Relaxed crystal structures

Cu3ZnFe8O16 (P-4m2), relaxed in r2SCAN+U:
{"group": "P-4m2", "cell": {"a": 6.09, "c": 8.063}, "sites": [["Zn", "1a", 0, 0, 0], ["Cu", "1c", 0.5, 0.5, 0.5], ["Cu", "2g", 0, 0.5, 0.7461], ["Fe", "4j", 0.2508, 0, 0.6236], ["Fe", "4k", 0.2504, 0.5, 0.1257], ["O", "4j", 0.2771, 0, 0.8719], ["O", "4k", 0.2217, 0.5, 0.3768], ["O", "4j", 0.221, 0, 0.3738], ["O", "4k", 0.278, 0.5, 0.875]]}

Cu3BeFe8O16 (C2), relaxed in r2SCAN+U:
{"group": "C2", "cell": {"a": 8.038, "b": 8.491, "c": 8.487, "beta": 90.13}, "sites": [["Cu", "2a", 0, 0, 0], ["Cu", "4c", 0.2426, 0.7536, 0.7507], ["Be", "2b", 0, 0.5059, 0.5], ["Fe", "4c", 0.1229, 0.3783, 0.8694], ["Fe", "4c", 0.1225, 0.6251, 0.1326], ["Fe", "4c", 0.1273, 0.1341, 0.6186], ["Fe", "4c", 0.1267, 0.8785, 0.3793], ["O", "4c", 0.1185, 0.6297, 0.3776], ["O", "4c", 0.1205, 0.3811, 0.623], ["O", "4c", 0.1212, 0.1164, 0.3858], ["O", "4c", 0.1223, 0.8945, 0.6123], ["O", "4c", 0.1241, 0.391, 0.1096], ["O", "4c", 0.1246, 0.8633, 0.1419], ["O", "4c", 0.1259, 0.614, 0.8917], ["O", "4c", 0.1283, 0.1442, 0.8547]]}

CuFe2O4 (P-1), relaxed in r2SCAN+U:
{"group": "P-1", "cell": {"a": 5.854, "b": 3.007, "c": 5.256, "alpha": 86.68, "beta": 70.51, "gamma": 61.51}, "sites": [["Cu", "1a", 0, 0, 0], ["Fe", "2i", 0.7294, 0.5237, 0.5565], ["O", "2i", 0.1383, 0.1217, 0.2696], ["O", "2i", 0.6744, 0.1079, 0.3069]]}

Cu3MgFe8O16 (P-4m2), relaxed in r2SCAN+U:
{"group": "P-4m2", "cell": {"a": 6.099, "c": 8.051}, "sites": [["Mg", "1a", 0, 0, 0], ["Cu", "1c", 0.5, 0.5, 0.5], ["Cu", "2g", 0, 0.5, 0.7436], ["Fe", "4j", 0.2515, 0, 0.6235], ["Fe", "4k", 0.2498, 0.5, 0.1258], ["O", "4j", 0.2777, 0, 0.8713], ["O", "4k", 0.2215, 0.5, 0.378], ["O", "4j", 0.2202, 0, 0.3731], ["O", "4k", 0.278, 0.5, 0.8746]]}

Cu3Fe8GeO16 (P-4m2), relaxed in r2SCAN+U:
{"group": "P-4m2", "cell": {"a": 5.95, "c": 8.563}, "sites": [["Ge", "1a", 0, 0, 0], ["Cu", "1c", 0.5, 0.5, 0.5], ["Cu", "2g", 0, 0.5, 0.7419], ["Fe", "4j", 0.2523, 0, 0.6196], ["Fe", "4k", 0.2606, 0.5, 0.125], ["O", "4j", 0.2453, 0, 0.8792], ["O", "4k", 0.2207, 0.5, 0.35], ["O", "4j", 0.229, 0, 0.3881], ["O", "4k", 0.2691, 0.5, 0.8894]]}

Cu3ZnFe8O16 (P1), relaxed in r2SCAN+U:
{"group": "P1", "cell": {"a": 5.973, "b": 5.96, "c": 8.357, "alpha": 90.03, "beta": 89.67, "gamma": 87.31}, "sites": [["Zn", "1a", 0.2545, 0.2513, 0.3715], ["Cu", "1a", 0.0009, 0.2459, 0.0001], ["Cu", "1a", 0.7549, 0.0019, 0.2454], ["Cu", "1a", 0.2455, 0, 0.7504], ["Fe", "1a", -0.0035, 0.754, 0.502], ["Fe", "1a", 0.5035, 0.24, -0.0022], ["Fe", "1a", 0.4925, 0.7559, 0.4975], ["Fe", "1a", 0.7542, 0.4926, 0.2457], ["Fe", "1a", 0.2475, 0.4987, 0.7527], ["Fe", "1a", 0.7344, 0.7366, 0.8714], ["Fe", "1a", 0.7599, 0.2516, 0.6258], ["Fe", "1a", 0.2478, 0.7575, 0.1252], ["O", "1a", 0.9904, 0.2566, 0.2362], ["O", "1a", -0.0098, 0.7225, 0.7404], ["O", "1a", 0.7413, 0.9822, 0.507], ["O", "1a", 0.252, 0.0189, -0.0069], ["O", "1a", 0.0216, 0.2507, 0.7562], ["O", "1a", 0.9805, 0.7509, 0.256], ["O", "1a", 0.2375, 0.9809, 0.5092], ["O", "1a", 0.7258, -0.006, 0.9929], ["O", "1a", 0.5287, 0.2475, 0.2379], ["O", "1a", 0.475, 0.75, 0.7389], ["O", "1a", 0.7537, 0.5128, 0.4903], ["O", "1a", 0.2743, 0.5077, 0.9896], ["O", "1a", 0.5067, 0.2759, 0.7574], ["O", "1a", 0.5013, 0.7378, 0.2601], ["O", "1a", 0.2531, 0.5217, 0.5102], ["O", "1a", 0.7501, 0.48, 0.0067]]}

Cu3ZnFe8O16 (P1), relaxed in r2SCAN+U:
{"group": "P1", "cell": {"a": 5.924, "b": 5.908, "c": 8.522, "alpha": 90.34, "beta": 89.8, "gamma": 87.95}, "sites": [["Zn", "1a", 0.251, 0.2467, 0.3708], ["Cu", "1a", 0.2387, 0.762, 0.1282], ["Cu", "1a", 0.7519, -0.0032, 0.2497], ["Cu", "1a", 0.2522, 0, 0.7488], ["Fe", "1a", 0.0056, 0.2431, 0.0002], ["Fe", "1a", 0.9991, 0.7511, 0.5027], ["Fe", "1a", 0.5023, 0.2489, -0.001], ["Fe", "1a", 0.496, 0.7557, 0.499], ["Fe", "1a", 0.7475, 0.4979, 0.2508], ["Fe", "1a", 0.2504, 0.5001, 0.7508], ["Fe", "1a", 0.7592, 0.2522, 0.629], ["Fe", "1a", 0.7413, 0.7462, 0.8721], ["O", "1a", 0.9805, 0.2371, 0.2336], ["O", "1a", 0.9906, 0.7194, 0.7388], ["O", "1a", 0.7436, 0.9793, 0.5191], ["O", "1a", 0.2668, 0.0168, 0.9833], ["O", "1a", 0.0235, 0.2513, 0.758], ["O", "1a", 0.9833, 0.7341, 0.2685], ["O", "1a", 0.2397, 0.9816, 0.5139], ["O", "1a", 0.7597, 0.0195, 0.9809], ["O", "1a", 0.5217, 0.2521, 0.234], ["O", "1a", 0.4784, 0.7469, 0.7419], ["O", "1a", 0.7509, 0.5061, 0.4904], ["O", "1a", 0.2408, 0.4832, 0.9893], ["O", "1a", 0.5103, 0.2803, 0.7625], ["O", "1a", 0.5199, 0.7606, 0.2666], ["O", "1a", 0.256, 0.5164, 0.5119], ["O", "1a", 0.7485, 0.4913, 0.0106]]}
